Relaxed structures: P4/nmm BaHI(001) on I4/mmm Ba4As2O(001)

5 cells of BaHI(001) on 4 of Ba4As2O(001), with [2-10] along [010]; the film is strained by −2.6% and −2.6% in the plane and +3.9% along its normal. The learned potential PET-MAD placed the film on the substrate, for up to three pairs of terminations. DFT then relaxed up to 6 Å on each side of the interface, with the rest of the substrate held and the rest of the film rigid, and the same atoms of each slab alone.

The interface (24 As, 78 Ba, 30 H, 30 I and 12 O atoms), relaxed in r2SCAN+rVV10:
174
Lattice="10.2722 0 0 0 10.2722 0 0 0 64" pbc="T T F"
Ba 0.001 0.014 7.692
Ba 5.137 0.014 7.692
Ba 0.001 5.15 7.692
Ba 5.137 5.15 7.692
As 2.565 2.566 8.425
As 7.701 2.566 8.425
As 2.565 7.702 8.425
As 7.701 7.702 8.425
O 0.003 0.004 10.256
O 5.139 0.004 10.256
O 0.003 5.14 10.256
O 5.139 5.14 10.256
Ba 2.565 0.003 10.668
Ba 7.701 0.003 10.668
Ba 5.133 2.574 10.672
Ba 10.269 2.574 10.672
Ba 2.565 5.139 10.668
Ba 7.701 5.139 10.668
Ba 5.133 7.71 10.672
Ba 10.269 7.71 10.672
As 2.568 2.568 13.162
As 7.704 2.568 13.162
As 2.568 7.704 13.162
As 7.704 7.704 13.162
Ba 0 0 13.841
Ba 5.136 0 13.841
Ba 0 5.136 13.841
Ba 5.136 5.136 13.841
Ba 2.568 2.568 16.422
Ba 7.704 2.568 16.422
Ba 2.568 7.704 16.422
Ba 7.704 7.704 16.422
As 0 0 17.101
As 5.136 0 17.101
As 0 5.136 17.101
As 5.136 5.136 17.101
Ba 2.568 0 19.442
Ba 7.704 0 19.442
Ba 0 2.568 19.442
O 2.568 2.568 19.442
Ba 5.136 2.568 19.442
O 7.704 2.568 19.442
Ba 2.568 5.136 19.442
Ba 7.704 5.136 19.442
Ba 0 7.704 19.442
O 2.568 7.704 19.442
Ba 5.136 7.704 19.442
O 7.704 7.704 19.442
As 0 0 21.783
As 5.136 0 21.783
As 0 5.136 21.783
As 5.136 5.136 21.783
Ba 2.568 2.568 22.462
Ba 7.704 2.568 22.462
Ba 2.568 7.704 22.462
Ba 7.704 7.704 22.462
Ba 0 0 25.043
Ba 5.136 0 25.043
Ba 0 5.136 25.043
Ba 5.136 5.136 25.043
As 2.568 2.568 25.722
As 7.704 2.568 25.722
As 2.568 7.704 25.722
As 7.704 7.704 25.722
Ba 2.577 0.096 28.172
Ba 5.264 2.572 28.233
Ba 10.161 2.556 28.18
Ba 7.71 5.252 28.21
Ba 5.044 7.701 28.165
Ba 7.723 10.149 28.24
Ba 2.571 5.013 28.265
Ba 0.128 7.691 28.31
O 5.142 0.002 28.524
O 0.022 0.001 28.601
O 0 5.107 28.635
O 5.139 5.14 28.582
As 2.55 2.523 30.512
As 7.721 2.583 30.484
As 2.635 7.707 30.487
As 7.694 7.697 30.461
Ba 5.107 10.249 31.116
Ba 0.085 0.073 31.174
Ba 10.211 5.004 31.182
Ba 5.152 5.219 31.162
I 9.651 2.838 34.579
I 3.473 4.895 34.607
I 1.372 8.986 34.616
I 5.54 0.749 34.682
I 7.586 6.889 34.655
Ba 2.433 1.801 36.024
Ba 6.566 3.847 36.089
Ba 0.385 5.902 36.142
Ba 4.491 7.941 36.084
Ba 8.61 9.999 36.109
H 0.39 0.777 37.465
H 7.587 1.79 37.467
H 4.491 2.816 37.451
H 1.428 3.84 37.468
H 8.614 4.851 37.49
H 5.512 5.89 37.478
H 2.445 6.931 37.475
H 9.635 7.959 37.491
H 6.544 8.978 37.473
H 3.459 10.012 37.451
Ba 5.516 0.763 38.849
Ba 9.641 2.812 38.872
Ba 3.473 4.865 38.866
Ba 7.572 6.921 38.85
Ba 1.419 8.993 38.86
I 2.443 1.789 40.21
I 6.552 3.844 40.21
I 0.388 5.898 40.21
I 4.497 7.953 40.21
I 8.606 10.007 40.21
I 5.524 0.763 42.696
I 9.633 2.817 42.696
I 3.47 4.872 42.696
I 7.578 6.926 42.696
I 1.415 8.98 42.696
Ba 2.443 1.79 44.067
Ba 6.551 3.845 44.067
Ba 0.388 5.899 44.067
Ba 4.497 7.954 44.067
Ba 8.606 10.008 44.067
H 0.388 0.764 45.454
H 7.581 1.79 45.454
H 4.496 2.819 45.454
H 1.417 3.845 45.454
H 8.605 4.873 45.454
H 5.526 5.899 45.454
H 2.442 6.928 45.454
H 9.635 7.954 45.454
H 6.551 8.982 45.454
H 3.472 10.008 45.454
Ba 5.525 0.764 46.841
Ba 9.634 2.819 46.841
Ba 3.47 4.873 46.841
Ba 7.579 6.928 46.841
Ba 1.416 8.982 46.841
I 2.443 1.789 48.21
I 6.552 3.844 48.21
I 0.388 5.898 48.21
I 4.497 7.953 48.21
I 8.606 10.007 48.21
I 5.524 0.763 50.696
I 9.633 2.817 50.696
I 3.47 4.872 50.696
I 7.578 6.926 50.696
I 1.415 8.98 50.696
Ba 2.44 1.792 52.034
Ba 6.549 3.846 52.034
Ba 0.386 5.901 52.034
Ba 4.494 7.955 52.034
Ba 8.603 10.01 52.034
H 0.389 0.765 53.421
H 7.577 1.789 53.42
H 4.498 2.819 53.421
H 1.413 3.843 53.42
H 8.607 4.874 53.421
H 5.522 5.897 53.42
H 2.443 6.928 53.421
H 9.631 7.952 53.42
H 6.552 8.982 53.421
H 3.468 10.006 53.42
Ba 5.527 0.766 54.784
Ba 9.636 2.821 54.784
Ba 3.473 4.875 54.784
Ba 7.582 6.93 54.784
Ba 1.418 8.984 54.784
I 2.446 1.79 56.273
I 6.555 3.845 56.273
I 0.391 5.899 56.273
I 4.5 7.954 56.273
I 8.609 10.008 56.273

The strained slab of P4/nmm BaHI(001) alone (30 Ba, 30 H and 30 I atoms), relaxed in r2SCAN+rVV10:
90
Lattice="10.2722 0 0 0 10.2722 0 0 0 35.84" pbc="T T F"
I 5.525 0.763 7.114
I 9.634 2.818 7.113
I 3.47 4.873 7.114
I 7.579 6.927 7.113
I 1.417 8.981 7.113
Ba 2.444 1.792 8.566
Ba 6.553 3.847 8.565
Ba 0.389 5.901 8.566
Ba 4.498 7.955 8.567
Ba 8.607 10.009 8.564
H 0.39 0.763 9.944
H 7.579 1.791 9.943
H 4.499 2.817 9.944
H 1.416 3.846 9.944
H 8.607 4.872 9.944
H 5.525 5.9 9.944
H 2.443 6.925 9.945
H 9.633 7.954 9.944
H 6.553 8.98 9.944
H 3.471 10.008 9.944
Ba 5.526 0.763 11.32
Ba 9.634 2.817 11.32
Ba 3.471 4.872 11.32
Ba 7.58 6.926 11.322
Ba 1.416 8.981 11.32
I 2.445 1.789 12.677
I 6.553 3.844 12.677
I 0.39 5.898 12.677
I 4.499 7.953 12.677
I 8.608 10.007 12.677
I 5.526 0.763 15.164
I 9.635 2.817 15.164
I 3.471 4.872 15.164
I 7.58 6.926 15.164
I 1.417 8.98 15.164
Ba 2.444 1.79 16.535
Ba 6.553 3.845 16.535
Ba 0.39 5.899 16.535
Ba 4.499 7.954 16.535
Ba 8.608 10.008 16.535
H 0.389 0.764 17.921
H 7.582 1.79 17.921
H 4.498 2.819 17.921
H 1.419 3.845 17.921
H 8.607 4.873 17.921
H 5.528 5.899 17.921
H 2.444 6.928 17.921
H 9.637 7.954 17.921
H 6.553 8.982 17.921
H 3.474 10.008 17.921
Ba 5.527 0.764 19.308
Ba 9.636 2.819 19.308
Ba 3.472 4.873 19.308
Ba 7.581 6.928 19.308
Ba 1.418 8.982 19.308
I 2.445 1.789 20.677
I 6.553 3.844 20.677
I 0.39 5.898 20.677
I 4.499 7.953 20.677
I 8.608 10.007 20.677
I 5.526 0.763 23.163
I 9.635 2.817 23.163
I 3.471 4.872 23.163
I 7.58 6.926 23.163
I 1.417 8.98 23.163
Ba 2.442 1.792 24.501
Ba 6.551 3.846 24.501
Ba 0.387 5.901 24.501
Ba 4.496 7.955 24.501
Ba 8.605 10.01 24.501
H 0.391 0.765 25.888
H 7.579 1.789 25.887
H 4.499 2.819 25.888
H 1.415 3.843 25.887
H 8.608 4.874 25.888
H 5.524 5.897 25.887
H 2.445 6.928 25.888
H 9.633 7.952 25.887
H 6.554 8.982 25.888
H 3.47 10.006 25.887
Ba 5.529 0.766 27.251
Ba 9.638 2.821 27.251
Ba 3.474 4.875 27.251
Ba 7.583 6.93 27.251
Ba 1.42 8.984 27.251
I 2.448 1.79 28.74
I 6.557 3.845 28.74
I 0.393 5.899 28.74
I 4.502 7.954 28.74
I 8.611 10.008 28.74
